Relaxed structures from a DFT study of Ta on Cu's site at the 1/2⟨110⟩ edge dislocation in Cu (Fm-3m)

They can include metastable forms and reference structures, such as a clean host or a free molecule. Learned potentials proposed many of the starting structures, and made any amorphous part.

The defect in the dipole's cell (Cu743Ta), relaxed in PBEsol with the first 500 atoms held:
744
Lattice="39.2928 0 0 0.0652 24.6673 2.1821 0 0 8.7284" pbc="T T T"
Cu 5.089 1.185 0.643
Cu 7.713 1.241 0.63
Cu 12.999 1.242 0.629
Cu 15.63 1.194 0.639
Cu 10.354 1.254 0.627
Cu 18.799 7.198 0.646
Cu 26.096 0.787 0.714
Cu 28.706 0.751 0.716
Cu 31.32 0.75 0.717
Cu 33.928 0.782 0.716
Cu 23.487 0.863 0.704
Cu 36.534 0.855 0.705
Cu 20.872 0.974 0.684
Cu 39.145 0.963 0.687
Cu 2.47 1.083 0.664
Cu 18.251 1.096 0.66
Cu 4.413 7.314 0.707
Cu 16.393 7.328 0.745
Cu 6.801 7.376 0.841
Cu 14.007 7.36 0.882
Cu 9.194 7.347 0.952
Cu 11.606 7.337 0.968
Cu 11.69 3.262 1.247
Cu 1.09 3.043 1.344
Cu 19.637 3.057 1.338
Cu 3.714 3.163 1.313
Cu 6.355 3.248 1.277
Cu 14.358 3.248 1.267
Cu 17.007 3.177 1.303
Cu 9.016 3.266 1.251
Cu 35.009 8.998 1.342
Cu 27.433 2.8 1.384
Cu 30.016 2.782 1.385
Cu 32.599 2.797 1.386
Cu 35.184 2.846 1.381
Cu 22.25 2.94 1.364
Cu 24.846 2.852 1.379
Cu 37.776 2.931 1.367
Cu 37.483 9.075 1.36
Cu 0.648 9.191 1.385
Cu 3.089 9.328 1.43
Cu 37.361 15.303 1.44
Cu 5.526 9.432 1.498
Cu 15.269 9.433 1.52
Cu 0.508 15.44 1.487
Cu 2.964 15.559 1.514
Cu 5.437 15.64 1.531
Cu 7.921 15.679 1.546
Cu 12.893 15.679 1.548
Cu 10.399 9.442 1.607
Cu 12.832 9.444 1.587
Cu 7.966 9.455 1.571
Cu 10.407 15.689 1.554
Cu 10.356 5.27 1.825
Cu 13.034 5.269 1.841
Cu 4.961 5.233 1.935
Cu 15.742 5.24 1.909
Cu 7.671 5.276 1.856
Cu 21.044 5.02 2.031
Cu 38.989 5.01 2.039
Cu 2.3 5.124 2.001
Cu 18.425 5.138 1.986
Cu 28.745 4.833 2.072
Cu 31.298 4.831 2.073
Cu 23.625 4.925 2.056
Cu 26.189 4.862 2.068
Cu 33.853 4.858 2.071
Cu 36.414 4.918 2.061
Cu 36.209 11.102 2.103
Cu 38.665 11.208 2.132
Cu 1.818 11.341 2.164
Cu 4.266 11.46 2.203
Cu 6.72 11.522 2.248
Cu 36.041 17.319 2.158
Cu 38.456 17.451 2.243
Cu 32.718 23.4 2.246
Cu 35.344 23.451 2.234
Cu 37.963 23.549 2.213
Cu 1.288 23.669 2.191
Cu 19.561 23.681 2.189
Cu 3.9 23.779 2.171
Cu 16.947 23.789 2.17
Cu 6.506 23.856 2.16
Cu 9.114 23.892 2.158
Cu 11.727 23.894 2.159
Cu 14.338 23.862 2.16
Cu 9.175 11.532 2.286
Cu 11.625 11.528 2.291
Cu 14.078 11.518 2.26
Cu 1.626 17.575 2.27
Cu 4.123 17.67 2.273
Cu 6.636 17.729 2.274
Cu 14.188 17.732 2.275
Cu 9.154 17.755 2.276
Cu 11.671 17.755 2.277
Cu 3.779 1.138 2.835
Cu 6.399 1.22 2.817
Cu 14.316 1.224 2.814
Cu 16.941 1.15 2.831
Cu 9.031 1.251 2.81
Cu 11.678 1.251 2.809
Cu 32.547 6.896 2.782
Cu 35.064 6.934 2.784
Cu 37.572 7.008 2.784
Cu 0.765 7.115 2.794
Cu 3.209 7.248 2.841
Cu 30.013 0.746 2.898
Cu 24.791 0.82 2.893
Cu 27.4 0.765 2.898
Cu 32.625 0.761 2.899
Cu 35.231 0.814 2.894
Cu 22.18 0.915 2.877
Cu 37.838 0.906 2.879
Cu 1.16 1.023 2.858
Cu 19.562 1.036 2.854
Cu 17.591 7.269 2.869
Cu 37.408 13.226 2.871
Cu 0.561 13.357 2.907
Cu 3.01 13.484 2.937
Cu 5.608 7.36 2.953
Cu 15.2 7.36 2.996
Cu 5.47 13.57 2.965
Cu 7.936 13.607 2.993
Cu 10.403 13.612 3.007
Cu 12.869 13.604 2.997
Cu 0.148 19.567 3.039
Cu 2.738 19.674 3.008
Cu 5.306 19.753 2.991
Cu 7.864 19.8 2.985
Cu 10.417 19.815 2.985
Cu 12.971 19.803 2.987
Cu 15.529 19.76 2.993
Cu 12.81 7.347 3.118
Cu 7.995 7.365 3.088
Cu 36.807 19.45 3.092
Cu 10.399 7.336 3.155
Cu 7.683 3.263 3.444
Cu 10.353 3.264 3.428
Cu 13.026 3.259 3.437
Cu 20.946 2.996 3.534
Cu 39.077 2.984 3.539
Cu 2.4 3.104 3.512
Cu 18.324 3.12 3.504
Cu 5.032 3.214 3.477
Cu 15.685 3.222 3.467
Cu 33.767 8.975 3.517
Cu 36.248 9.031 3.533
Cu 26.14 2.821 3.565
Cu 28.725 2.787 3.567
Cu 31.308 2.786 3.568
Cu 33.891 2.817 3.567
Cu 23.549 2.892 3.555
Cu 36.479 2.884 3.558
Cu 38.715 9.129 3.553
Cu 1.87 9.259 3.587
Cu 4.307 9.389 3.643
Cu 36.143 15.245 3.589
Cu 38.58 15.371 3.648
Cu 14.05 9.445 3.74
Cu 16.489 9.4 3.664
Cu 6.747 9.452 3.719
Cu 1.733 15.503 3.684
Cu 4.199 15.605 3.705
Cu 6.678 15.664 3.721
Cu 9.164 15.687 3.733
Cu 11.65 15.686 3.735
Cu 14.135 15.665 3.723
Cu 38.032 21.527 3.731
Cu 1.356 21.648 3.703
Cu 3.956 21.751 3.683
Cu 6.545 21.821 3.673
Cu 14.296 21.827 3.674
Cu 16.885 21.76 3.683
Cu 9.128 21.856 3.671
Cu 11.711 21.858 3.672
Cu 9.183 9.448 3.778
Cu 11.615 9.441 3.786
Cu 35.399 21.422 3.766
Cu 9.018 5.274 4.016
Cu 11.693 5.269 4.009
Cu 17.093 5.196 4.133
Cu 6.315 5.265 4.074
Cu 14.385 5.262 4.051
Cu 24.909 4.889 4.246
Cu 35.132 4.884 4.25
Cu 22.338 4.968 4.228
Cu 37.699 4.961 4.234
Cu 0.993 5.065 4.204
Cu 19.741 5.077 4.194
Cu 3.622 5.183 4.154
Cu 27.468 4.844 4.253
Cu 30.021 4.828 4.255
Cu 32.575 4.841 4.255
Cu 34.978 11.068 4.271
Cu 37.438 11.149 4.3
Cu 0.595 11.273 4.329
Cu 5.203 23.822 4.347
Cu 15.642 23.831 4.346
Cu 7.809 23.879 4.34
Cu 10.42 23.897 4.341
Cu 13.033 23.882 4.341
Cu 3.041 11.406 4.365
Cu 5.492 11.499 4.407
Cu 15.305 11.501 4.418
Cu 37.243 17.382 4.391
Cu 0.389 17.517 4.444
Cu 31.399 23.391 4.43
Cu 34.033 23.419 4.424
Cu 36.653 23.495 4.406
Cu 39.272 23.609 4.384
Cu 2.595 23.727 4.363
Cu 18.253 23.739 4.361
Cu 7.948 11.531 4.452
Cu 10.4 11.53 4.475
Cu 12.851 11.526 4.461
Cu 2.872 17.626 4.455
Cu 5.379 17.704 4.455
Cu 7.895 17.745 4.457
Cu 12.93 17.747 4.459
Cu 10.413 17.758 4.459
Cu 20.872 0.974 5.048
Cu 2.47 1.083 5.029
Cu 18.251 1.096 5.024
Cu 5.089 1.185 5.007
Cu 7.713 1.241 4.994
Cu 12.999 1.242 4.993
Cu 15.63 1.194 5.003
Cu 10.354 1.254 4.991
Cu 31.288 6.888 4.963
Cu 33.806 6.911 4.966
Cu 36.32 6.966 4.966
Cu 38.819 7.058 4.969
Cu 1.993 7.179 4.992
Cu 18.799 7.198 5.011
Cu 36.183 13.174 5.033
Cu 26.096 0.787 5.079
Cu 28.706 0.751 5.08
Cu 31.32 0.75 5.081
Cu 33.928 0.782 5.08
Cu 23.487 0.863 5.068
Cu 36.534 0.855 5.07
Cu 39.145 0.963 5.051
Cu 4.413 7.314 5.071
Cu 16.393 7.328 5.109
Cu 38.631 13.289 5.072
Cu 1.784 13.423 5.105
Cu 4.239 13.533 5.133
Cu 6.801 7.376 5.206
Cu 14.007 7.36 5.246
Cu 6.703 13.594 5.162
Cu 9.17 13.612 5.185
Cu 11.636 13.61 5.187
Cu 14.101 13.593 5.167
Cu 38.132 19.508 5.243
Cu 1.447 19.623 5.204
Cu 4.023 19.717 5.18
Cu 6.586 19.781 5.169
Cu 9.141 19.811 5.166
Cu 11.694 19.812 5.167
Cu 14.249 19.785 5.171
Cu 9.194 7.347 5.316
Cu 11.606 7.337 5.332
Cu 35.464 19.403 5.313
Cu 6.355 3.248 5.641
Cu 14.358 3.248 5.632
Cu 9.016 3.266 5.615
Cu 11.69 3.262 5.612
Cu 27.433 2.8 5.749
Cu 35.184 2.846 5.746
Cu 22.25 2.94 5.728
Cu 24.846 2.852 5.743
Cu 37.776 2.931 5.731
Cu 1.09 3.043 5.708
Cu 19.637 3.057 5.702
Cu 3.714 3.163 5.677
Cu 17.007 3.177 5.668
Cu 35.009 8.998 5.707
Cu 37.483 9.075 5.724
Cu 30.016 2.782 5.75
Cu 32.599 2.797 5.75
Cu 0.648 9.191 5.75
Cu 3.089 9.328 5.794
Cu 37.361 15.303 5.804
Cu 5.526 9.432 5.862
Cu 15.269 9.433 5.884
Cu 7.966 9.455 5.936
Cu 0.508 15.44 5.851
Cu 2.964 15.559 5.878
Cu 5.437 15.64 5.896
Cu 7.921 15.679 5.91
Cu 10.407 15.689 5.918
Cu 12.893 15.679 5.912
Cu 36.717 21.469 5.93
Cu 39.343 21.589 5.898
Cu 2.658 21.703 5.874
Cu 5.251 21.791 5.859
Cu 7.837 21.843 5.854
Cu 13.003 21.847 5.855
Cu 15.589 21.798 5.86
Cu 10.42 21.861 5.854
Cu 10.399 9.442 5.971
Cu 12.832 9.444 5.951
Cu 34.075 21.391 5.966
Cu 7.671 5.276 6.22
Cu 10.356 5.27 6.189
Cu 13.034 5.268 6.205
Cu 18.425 5.138 6.35
Cu 4.961 5.233 6.299
Cu 15.742 5.24 6.273
Cu 28.745 4.833 6.436
Cu 31.298 4.831 6.437
Cu 23.625 4.925 6.421
Cu 26.189 4.862 6.432
Cu 33.853 4.858 6.435
Cu 36.414 4.918 6.425
Cu 21.044 5.02 6.395
Cu 38.989 5.01 6.403
Cu 2.3 5.124 6.365
Cu 36.209 11.102 6.468
Cu 38.665 11.208 6.496
Cu 1.818 11.341 6.528
Cu 36.041 17.319 6.522
Cu 3.9 23.779 6.536
Cu 16.947 23.789 6.534
Cu 6.506 23.856 6.524
Cu 9.114 23.892 6.523
Cu 11.727 23.894 6.523
Cu 14.338 23.862 6.525
Cu 4.266 11.46 6.567
Cu 6.72 11.522 6.612
Cu 9.175 11.532 6.65
Cu 14.078 11.518 6.624
Cu 38.456 17.451 6.607
Cu 1.626 17.575 6.634
Cu 4.123 17.67 6.637
Cu 6.636 17.729 6.638
Cu 14.188 17.732 6.639
Cu 9.154 17.755 6.641
Cu 11.671 17.755 6.642
Cu 32.718 23.4 6.61
Cu 35.344 23.451 6.598
Cu 37.963 23.549 6.577
Cu 1.288 23.669 6.555
Cu 19.561 23.681 6.553
Cu 11.625 11.528 6.655
Cu 32.547 6.896 7.146
Cu 35.064 6.934 7.148
Cu 37.572 7.008 7.148
Cu 22.18 0.915 7.241
Cu 37.838 0.906 7.243
Cu 1.16 1.023 7.222
Cu 19.562 1.036 7.218
Cu 3.779 1.138 7.199
Cu 6.399 1.22 7.181
Cu 14.316 1.224 7.178
Cu 16.941 1.15 7.195
Cu 9.031 1.251 7.173
Cu 11.678 1.251 7.173
Cu 0.765 7.115 7.157
Cu 3.209 7.248 7.204
Cu 17.591 7.269 7.233
Cu 37.408 13.226 7.235
Cu 30.013 0.746 7.262
Cu 24.791 0.82 7.256
Cu 27.4 0.765 7.262
Cu 32.625 0.761 7.263
Cu 35.231 0.814 7.258
Cu 5.608 7.36 7.316
Cu 0.561 13.357 7.271
Cu 3.01 13.484 7.302
Cu 5.47 13.57 7.33
Cu 7.864 19.8 7.349
Cu 10.417 19.815 7.349
Cu 15.2 7.36 7.36
Cu 7.936 13.607 7.357
Cu 10.403 13.612 7.371
Cu 12.869 13.604 7.362
Cu 0.148 19.567 7.403
Cu 2.738 19.674 7.372
Cu 5.306 19.753 7.355
Cu 12.971 19.803 7.351
Cu 15.529 19.76 7.357
Cu 10.399 7.336 7.519
Cu 12.809 7.347 7.482
Cu 7.995 7.365 7.452
Cu 36.807 19.45 7.456
Cu 5.032 3.214 7.841
Cu 15.685 3.222 7.83
Cu 7.683 3.263 7.808
Cu 10.353 3.264 7.792
Cu 13.026 3.259 7.801
Cu 26.14 2.821 7.929
Cu 28.725 2.787 7.931
Cu 31.308 2.786 7.932
Cu 33.891 2.817 7.931
Cu 23.549 2.892 7.919
Cu 36.479 2.884 7.921
Cu 20.946 2.996 7.898
Cu 39.077 2.984 7.902
Cu 2.4 3.104 7.875
Cu 18.324 3.12 7.868
Cu 33.767 8.975 7.881
Cu 36.248 9.031 7.896
Cu 38.715 9.129 7.917
Cu 1.87 9.259 7.951
Cu 4.307 9.389 8.007
Cu 16.489 9.4 8.028
Cu 36.143 15.245 7.954
Cu 38.58 15.371 8.013
Cu 1.733 15.503 8.049
Cu 3.956 21.751 8.048
Cu 6.545 21.821 8.037
Cu 14.296 21.827 8.038
Cu 16.885 21.76 8.048
Cu 9.128 21.856 8.036
Cu 11.711 21.858 8.036
Cu 9.183 9.448 8.142
Cu 14.05 9.445 8.104
Cu 6.747 9.452 8.083
Cu 4.199 15.605 8.07
Cu 6.678 15.664 8.086
Cu 9.164 15.687 8.098
Cu 11.65 15.686 8.099
Cu 14.135 15.665 8.088
Cu 35.399 21.422 8.13
Cu 38.032 21.527 8.095
Cu 1.356 21.648 8.067
Cu 11.615 9.441 8.15
Cu 6.315 5.265 8.438
Cu 9.018 5.274 8.38
Cu 11.693 5.269 8.373
Cu 14.385 5.262 8.414
Cu 3.622 5.183 8.518
Cu 17.093 5.196 8.497
Cu 27.468 4.844 8.616
Cu 30.021 4.828 8.618
Cu 32.575 4.841 8.619
Cu 24.909 4.889 8.609
Cu 35.132 4.884 8.613
Cu 22.338 4.968 8.592
Cu 37.699 4.961 8.597
Cu 0.993 5.065 8.568
Cu 19.741 5.077 8.558
Cu 34.978 11.068 8.635
Cu 37.438 11.149 8.663
Cu 0.595 11.273 8.693
Cu 3.041 11.406 8.729
Cu 39.272 23.609 8.749
Cu 2.595 23.727 8.727
Cu 18.253 23.739 8.725
Cu 5.203 23.822 8.711
Cu 15.642 23.831 8.711
Cu 7.809 23.879 8.705
Cu 10.42 23.897 8.706
Cu 13.033 23.882 8.706
Cu 5.492 11.499 8.771
Cu 7.948 11.531 8.816
Cu 10.4 11.53 8.839
Cu 12.851 11.526 8.825
Cu 15.305 11.501 8.782
Cu 37.243 17.382 8.756
Cu 0.389 17.517 8.809
Cu 2.872 17.626 8.82
Cu 5.379 17.704 8.82
Cu 7.895 17.745 8.822
Cu 12.93 17.747 8.823
Cu 10.413 17.758 8.824
Cu 31.399 23.391 8.795
Cu 34.033 23.419 8.789
Cu 36.653 23.495 8.771
Cu 31.288 6.888 9.327
Cu 33.806 6.911 9.329
Cu 36.32 6.966 9.33
Cu 38.819 7.058 9.332
Cu 1.993 7.179 9.356
Cu 36.183 13.174 9.398
Cu 38.631 13.289 9.437
Cu 1.784 13.423 9.47
Cu 4.239 13.533 9.498
Cu 6.703 13.594 9.527
Cu 9.17 13.612 9.549
Cu 14.101 13.593 9.532
Cu 4.023 19.717 9.545
Cu 6.586 19.781 9.534
Cu 9.141 19.811 9.531
Cu 11.694 19.812 9.532
Cu 14.249 19.785 9.536
Cu 11.636 13.61 9.552
Cu 38.132 19.508 9.608
Cu 1.447 19.623 9.568
Cu 35.464 19.403 9.677
Cu 2.658 21.703 10.239
Cu 5.251 21.791 10.224
Cu 7.837 21.843 10.218
Cu 13.003 21.847 10.22
Cu 15.589 21.798 10.224
Cu 10.42 21.861 10.219
Cu 34.075 21.391 10.331
Cu 36.717 21.469 10.295
Cu 39.343 21.589 10.263
Cu 25.07 8.992 1.349
Cu 27.553 8.96 1.331
Cu 30.039 8.953 1.322
Cu 32.525 8.961 1.328
Cu 22.598 9.076 1.367
Cu 20.146 9.204 1.396
Cu 17.707 9.344 1.447
Ta 25.172 15.231 1.359
Cu 34.934 15.207 1.371
Cu 22.657 15.313 1.437
Cu 20.242 15.451 1.48
Cu 15.363 15.644 1.531
Cu 17.818 15.569 1.51
Cu 28.861 17.31 1.912
Cu 31.266 17.302 1.917
Cu 26.469 17.347 2.009
Cu 33.658 17.271 2.022
Cu 26.347 11.036 2.083
Cu 28.812 11.034 2.054
Cu 31.278 11.03 2.054
Cu 33.745 11.045 2.074
Cu 23.88 11.091 2.113
Cu 21.428 11.217 2.135
Cu 24.026 17.399 2.144
Cu 18.981 11.354 2.169
Cu 16.532 11.467 2.21
Cu 21.623 17.463 2.234
Cu 27.436 23.41 2.247
Cu 30.082 23.395 2.25
Cu 24.803 23.463 2.235
Cu 22.18 23.561 2.213
Cu 19.178 17.588 2.266
Cu 16.693 17.68 2.275
Cu 24.998 6.934 2.787
Cu 27.512 6.897 2.783
Cu 30.03 6.885 2.78
Cu 22.495 7.014 2.789
Cu 20.019 7.128 2.805
Cu 27.597 13.122 2.782
Cu 30.052 13.115 2.764
Cu 32.506 13.111 2.784
Cu 34.959 13.138 2.828
Cu 25.141 13.103 2.857
Cu 22.689 13.236 2.868
Cu 20.239 13.367 2.902
Cu 17.787 13.492 2.935
Cu 15.33 13.571 2.969
Cu 20.695 19.582 3.05
Cu 18.1 19.687 3.013
Cu 23.326 19.504 3.125
Cu 26.041 19.418 3.194
Cu 28.731 19.378 3.224
Cu 31.412 19.372 3.224
Cu 34.109 19.377 3.174
Cu 23.833 9.033 3.542
Cu 26.311 8.976 3.523
Cu 28.795 8.957 3.506
Cu 31.28 8.956 3.506
Cu 28.856 15.207 3.454
Cu 31.278 15.198 3.464
Cu 33.708 15.191 3.513
Cu 21.37 9.139 3.562
Cu 18.926 9.277 3.6
Cu 26.425 15.2 3.564
Cu 23.928 15.262 3.62
Cu 21.49 15.384 3.635
Cu 19.059 15.514 3.683
Cu 16.605 15.612 3.703
Cu 22.097 21.556 3.743
Cu 19.488 21.66 3.706
Cu 24.748 21.445 3.777
Cu 27.412 21.398 3.803
Cu 30.078 21.381 3.812
Cu 32.748 21.381 3.799
Cu 27.65 17.298 4.132
Cu 30.061 17.313 4.086
Cu 32.464 17.286 4.142
Cu 27.578 11.04 4.247
Cu 30.043 11.034 4.231
Cu 32.512 11.035 4.243
Cu 25.247 17.299 4.237
Cu 25.113 11.052 4.295
Cu 22.655 11.158 4.305
Cu 20.205 11.287 4.331
Cu 34.85 17.279 4.275
Cu 17.757 11.417 4.369
Cu 22.842 17.403 4.371
Cu 20.41 17.529 4.439
Cu 26.119 23.435 4.421
Cu 28.757 23.398 4.431
Cu 23.492 23.51 4.407
Cu 20.865 23.626 4.387
Cu 17.939 17.639 4.456
Cu 15.44 17.711 4.457
Cu 31.279 13.111 4.95
Cu 26.255 6.913 4.965
Cu 28.771 6.888 4.963
Cu 23.744 6.971 4.968
Cu 21.252 7.067 4.974
Cu 26.373 13.121 5.001
Cu 28.827 13.117 4.951
Cu 33.731 13.119 4.987
Cu 23.911 13.179 5.043
Cu 21.459 13.296 5.067
Cu 19.012 13.432 5.099
Cu 16.561 13.539 5.134
Cu 19.39 19.638 5.213
Cu 16.811 19.729 5.184
Cu 24.693 19.416 5.333
Cu 22.005 19.522 5.262
Cu 27.401 19.383 5.39
Cu 30.077 19.377 5.412
Cu 32.755 19.369 5.389
Cu 30.062 15.203 5.634
Cu 25.071 8.991 5.719
Cu 27.553 8.963 5.695
Cu 30.039 8.956 5.685
Cu 32.526 8.96 5.691
Cu 22.599 9.081 5.731
Cu 25.178 15.217 5.724
Cu 27.648 15.2 5.67
Cu 32.492 15.19 5.662
Cu 34.926 15.206 5.734
Cu 20.145 9.206 5.758
Cu 17.706 9.343 5.81
Cu 22.703 15.311 5.782
Cu 20.284 15.448 5.843
Cu 15.371 15.644 5.896
Cu 17.835 15.568 5.873
Cu 23.425 21.482 5.934
Cu 20.794 21.598 5.905
Cu 18.183 21.715 5.876
Cu 26.078 21.416 5.962
Cu 28.743 21.386 5.99
Cu 31.414 21.379 5.991
Cu 28.848 17.307 6.276
Cu 31.262 17.302 6.283
Cu 26.347 11.05 6.448
Cu 28.815 11.032 6.418
Cu 31.281 11.029 6.415
Cu 33.746 11.045 6.439
Cu 26.442 17.297 6.352
Cu 33.656 17.27 6.385
Cu 23.881 11.107 6.477
Cu 21.423 11.213 6.499
Cu 18.977 11.352 6.529
Cu 24.048 17.325 6.478
Cu 16.531 11.466 6.575
Cu 21.639 17.455 6.594
Cu 19.185 17.587 6.633
Cu 16.694 17.679 6.638
Cu 27.435 23.41 6.61
Cu 30.078 23.392 6.613
Cu 24.804 23.46 6.599
Cu 22.181 23.56 6.579
Cu 27.512 6.895 7.146
Cu 30.032 6.881 7.142
Cu 27.609 13.111 7.146
Cu 30.06 13.11 7.126
Cu 32.507 13.11 7.147
Cu 24.998 6.931 7.152
Cu 22.495 7.012 7.152
Cu 20.016 7.124 7.166
Cu 25.142 13.144 7.2
Cu 34.959 13.138 7.192
Cu 22.675 13.222 7.227
Cu 20.23 13.362 7.264
Cu 17.785 13.491 7.299
Cu 15.33 13.571 7.332
Cu 20.7 19.574 7.416
Cu 18.099 19.686 7.379
Cu 26.064 19.418 7.531
Cu 34.11 19.376 7.537
Cu 23.351 19.455 7.473
Cu 28.742 19.377 7.587
Cu 31.413 19.371 7.591
Cu 26.422 15.207 7.83
Cu 28.859 15.199 7.829
Cu 31.279 15.196 7.818
Cu 28.802 8.944 7.867
Cu 23.832 9.029 7.902
Cu 26.312 8.972 7.884
Cu 31.282 8.955 7.869
Cu 21.363 9.123 7.922
Cu 23.925 15.249 7.884
Cu 33.708 15.189 7.878
Cu 18.924 9.276 7.963
Cu 21.492 15.371 8.005
Cu 19.059 15.511 8.037
Cu 16.605 15.611 8.067
Cu 24.75 21.436 8.133
Cu 22.112 21.533 8.1
Cu 19.49 21.657 8.069
Cu 27.414 21.401 8.163
Cu 30.079 21.383 8.175
Cu 32.748 21.38 8.163
Cu 30.056 17.309 8.446
Cu 27.643 17.303 8.49
Cu 32.464 17.283 8.506
Cu 27.592 11.011 8.604
Cu 30.05 11.027 8.596
Cu 32.513 11.034 8.608
Cu 25.113 11.051 8.64
Cu 25.245 17.35 8.58
Cu 34.849 17.279 8.638
Cu 22.639 11.124 8.661
Cu 20.199 11.281 8.696
Cu 17.756 11.417 8.734
Cu 22.85 17.373 8.735
Cu 20.871 23.619 8.748
Cu 20.419 17.523 8.8
Cu 17.941 17.637 8.817
Cu 15.441 17.711 8.821
Cu 26.117 23.431 8.787
Cu 28.757 23.399 8.796
Cu 23.492 23.505 8.77
Cu 26.255 6.911 9.33
Cu 28.771 6.887 9.328
Cu 23.744 6.968 9.332
Cu 21.252 7.065 9.34
Cu 26.395 13.077 9.337
Cu 28.839 13.107 9.312
Cu 31.283 13.11 9.316
Cu 23.888 13.128 9.381
Cu 33.732 13.118 9.35
Cu 21.449 13.287 9.428
Cu 19.01 13.432 9.466
Cu 16.559 13.538 9.497
Cu 16.813 19.728 9.548
Cu 22.019 19.514 9.622
Cu 19.395 19.634 9.573
Cu 24.7 19.443 9.693
Cu 27.41 19.405 9.748
Cu 30.073 19.376 9.776
Cu 32.755 19.368 9.753
Cu 27.686 15.203 10.018
Cu 30.099 15.201 9.998
Cu 32.507 15.19 10.028
Cu 18.185 21.714 10.239
Cu 26.08 21.417 10.335
Cu 23.425 21.486 10.3
Cu 20.796 21.599 10.265
Cu 28.75 21.394 10.358
Cu 31.413 21.378 10.354
